Relaxed crystal structures

NaCaZrTaO6 (P21), relaxed in r2SCAN:
{"group": "P2_1", "cell": {"a": 5.518, "b": 5.633, "c": 7.932, "beta": 90.08}, "sites": [["Ca", "2a", 0.24, 0.045, -0.0001], ["Na", "2a", 0.2515, 0.971, 0.5002], ["Zr", "2a", 0.7474, 0.0011, 0.2547], ["Ta", "2a", 0.7457, -0.001, 0.747], ["O", "2a", 0.3401, 0.4672, 0.0041], ["O", "2a", 0.17, 0.5206, 0.4906], ["O", "2a", 0.4356, 0.1951, 0.2834], ["O", "2a", 0.4503, 0.182, 0.7188], ["O", "2a", 0.0493, 0.7763, 0.1941], ["O", "2a", 0.0357, 0.7894, 0.8053]]}

NaCaZrNbO6 (P21), relaxed in r2SCAN:
{"group": "P2_1", "cell": {"a": 5.518, "b": 5.635, "c": 7.935, "beta": 90.12}, "sites": [["Ca", "2a", 0.2392, 0.046, 0.0004], ["Na", "2a", 0.2502, 0.9717, 0.5001], ["Zr", "2a", 0.7471, 0.0029, 0.2526], ["Nb", "2a", 0.7443, 0.0003, 0.7452], ["O", "2a", 0.3414, 0.4654, 0.0035], ["O", "2a", 0.1704, 0.5193, 0.4909], ["O", "2a", 0.434, 0.1928, 0.2834], ["O", "2a", 0.45, 0.1801, 0.7185], ["O", "2a", 0.0491, 0.7751, 0.1943], ["O", "2a", 0.037, 0.7883, 0.8062]]}

KBaZrTaO6 (P4/nmm), relaxed in r2SCAN:
{"group": "P4/nmm", "origin": 2, "cell": {"a": 5.801, "c": 8.235}, "sites": [["Ba", "2a", 0.75, 0.25, 0], ["K", "2b", 0.75, 0.25, 0.5], ["Zr", "2c", 0.25, 0.25, 0.2555], ["Ta", "2c", 0.25, 0.25, 0.7439], ["O", "2c", 0.25, 0.25, 0.9956], ["O", "2c", 0.25, 0.25, 0.5082], ["O", "8j", 0.5068, 0.5068, 0.2435]]}

KBaZrSbO6 (P4/nmm), relaxed in r2SCAN:
{"group": "P4/nmm", "origin": 2, "cell": {"a": 5.784, "c": 8.209}, "sites": [["Ba", "2a", 0.75, 0.25, 0], ["K", "2b", 0.75, 0.25, 0.5], ["Zr", "2c", 0.25, 0.25, 0.2611], ["Sb", "2c", 0.25, 0.25, 0.7479], ["O", "2c", 0.25, 0.25, 0.9944], ["O", "2c", 0.25, 0.25, 0.508], ["O", "8j", 0.5061, 0.5061, 0.2443]]}

KBaZrSbO6 (P4/mmm), relaxed in r2SCAN:
{"group": "P4/mmm", "cell": {"a": 5.777, "c": 8.258}, "sites": [["Ba", "2f", 0, 0.5, 0], ["K", "2e", 0, 0.5, 0.5], ["Zr", "2g", 0, 0, 0.257], ["Sb", "2h", 0.5, 0.5, 0.2564], ["O", "1a", 0, 0, 0], ["O", "1b", 0, 0, 0.5], ["O", "1c", 0.5, 0.5, 0], ["O", "1d", 0.5, 0.5, 0.5], ["O", "8r", 0.2585, 0.2585, 0.2444]]}

NaBaZrSbO6 (P4/nmm), relaxed in r2SCAN:
{"group": "P4/nmm", "origin": 2, "cell": {"a": 5.749, "c": 8.178}, "sites": [["Ba", "2a", 0.75, 0.25, 0], ["Na", "2b", 0.75, 0.25, 0.5], ["Zr", "2c", 0.25, 0.25, 0.2641], ["Sb", "2c", 0.25, 0.25, 0.7467], ["O", "2c", 0.25, 0.25, 0.9938], ["O", "2c", 0.25, 0.25, 0.5083], ["O", "8j", 0.506, 0.506, 0.2479]]}

BaAgZrSbO6 (P4/nmm), relaxed in r2SCAN:
{"group": "P4/nmm", "origin": 2, "cell": {"a": 5.747, "c": 8.19}, "sites": [["Ba", "2a", 0.75, 0.25, 0], ["Ag", "2b", 0.75, 0.25, 0.5], ["Zr", "2c", 0.25, 0.25, 0.2662], ["Sb", "2c", 0.25, 0.25, 0.7483], ["O", "2c", 0.25, 0.25, 0.9947], ["O", "2c", 0.25, 0.25, 0.5102], ["O", "8j", 0.506, 0.506, 0.2456]]}

Ba4ScZr2TaO12 (I4/mmm), relaxed in r2SCAN:
{"group": "I4/mmm", "cell": {"a": 8.319, "c": 8.351}, "sites": [["Ba", "8f", 0.25, 0.25, 0.25], ["Sc", "2a", 0, 0, 0], ["Ta", "2b", 0, 0, 0.5], ["Zr", "4c", 0, 0.5, 0], ["O", "4e", 0, 0, 0.2627], ["O", "4d", 0, 0.5, 0.25], ["O", "8i", 0.2519, 0, 0], ["O", "8j", 0.2585, 0.5, 0]]}

KRaZrSbO6 (P4/nmm), relaxed in r2SCAN:
{"group": "P4/nmm", "origin": 2, "cell": {"a": 5.814, "c": 8.283}, "sites": [["Ra", "2a", 0.75, 0.25, 0], ["K", "2b", 0.75, 0.25, 0.5], ["Zr", "2c", 0.25, 0.25, 0.2651], ["Sb", "2c", 0.25, 0.25, 0.7458], ["O", "2c", 0.25, 0.25, 0.9921], ["O", "2c", 0.25, 0.25, 0.5076], ["O", "8j", 0.506, 0.506, 0.2494]]}

NaBaZrTaO6 (P4/nmm), relaxed in r2SCAN:
{"group": "P4/nmm", "origin": 2, "cell": {"a": 5.771, "c": 8.204}, "sites": [["Ba", "2a", 0.75, 0.25, 0], ["Na", "2b", 0.75, 0.25, 0.5], ["Zr", "2c", 0.25, 0.25, 0.2578], ["Ta", "2c", 0.25, 0.25, 0.7421], ["O", "2c", 0.25, 0.25, 0.9945], ["O", "2c", 0.25, 0.25, 0.5069], ["O", "8j", 0.5065, 0.5065, 0.2467]]}

NaBaZrSbO6 (P4/nmm), relaxed in HSEsol:
{"group": "P4/nmm", "origin": 2, "cell": {"a": 5.695, "c": 8.096}, "sites": [["Ba", "2a", 0.75, 0.25, 0], ["Na", "2b", 0.75, 0.25, 0.5], ["Zr", "2c", 0.25, 0.25, 0.2632], ["Sb", "2c", 0.25, 0.25, 0.7472], ["O", "2c", 0.25, 0.25, 0.9944], ["O", "2c", 0.25, 0.25, 0.5083], ["O", "8j", 0.506, 0.506, 0.2468]]}

NaBaZrSbO6 (P42/mmc), relaxed in r2SCAN:
{"group": "P4_2/mmc", "cell": {"a": 5.754, "c": 8.162}, "sites": [["Ba", "2e", 0, 0, 0.25], ["Na", "2f", 0.5, 0.5, 0.25], ["Zr", "2c", 0, 0.5, 0], ["Sb", "2d", 0, 0.5, 0.5], ["O", "4i", 0, 0.5, 0.2564], ["O", "8q", 0.2532, 0.2407, 0]]}

NaBaZrSbO6 (R3), relaxed in r2SCAN:
{"group": "R3", "cell": {"a": 5.755, "c": 14.098}, "sites": [["Zr", "3a", 0, 0, 0], ["Sb", "3a", 0, 0, 0.5], ["Ba", "3a", 0, 0, 0.25], ["Na", "3a", 0, 0, 0.7498], ["O", "9b", 0.1833, 0.3418, 0.0854], ["O", "9b", 0.8215, 0.6582, 0.9146]]}

NaBaZrSbO6 (R-3), relaxed in r2SCAN:
{"group": "R-3", "cell": {"a": 5.735, "c": 28.186}, "sites": [["Sb", "3a", 0, 0, 0], ["Sb", "3b", 0, 0, 0.5], ["Zr", "6c", 0, 0, 0.2546], ["Ba", "6c", 0, 0, 0.1245], ["Na", "6c", 0, 0, 0.3751], ["O", "18f", 0.3208, 0.2094, 0.0407], ["O", "18f", 0.3284, 0.1795, 0.5405]]}
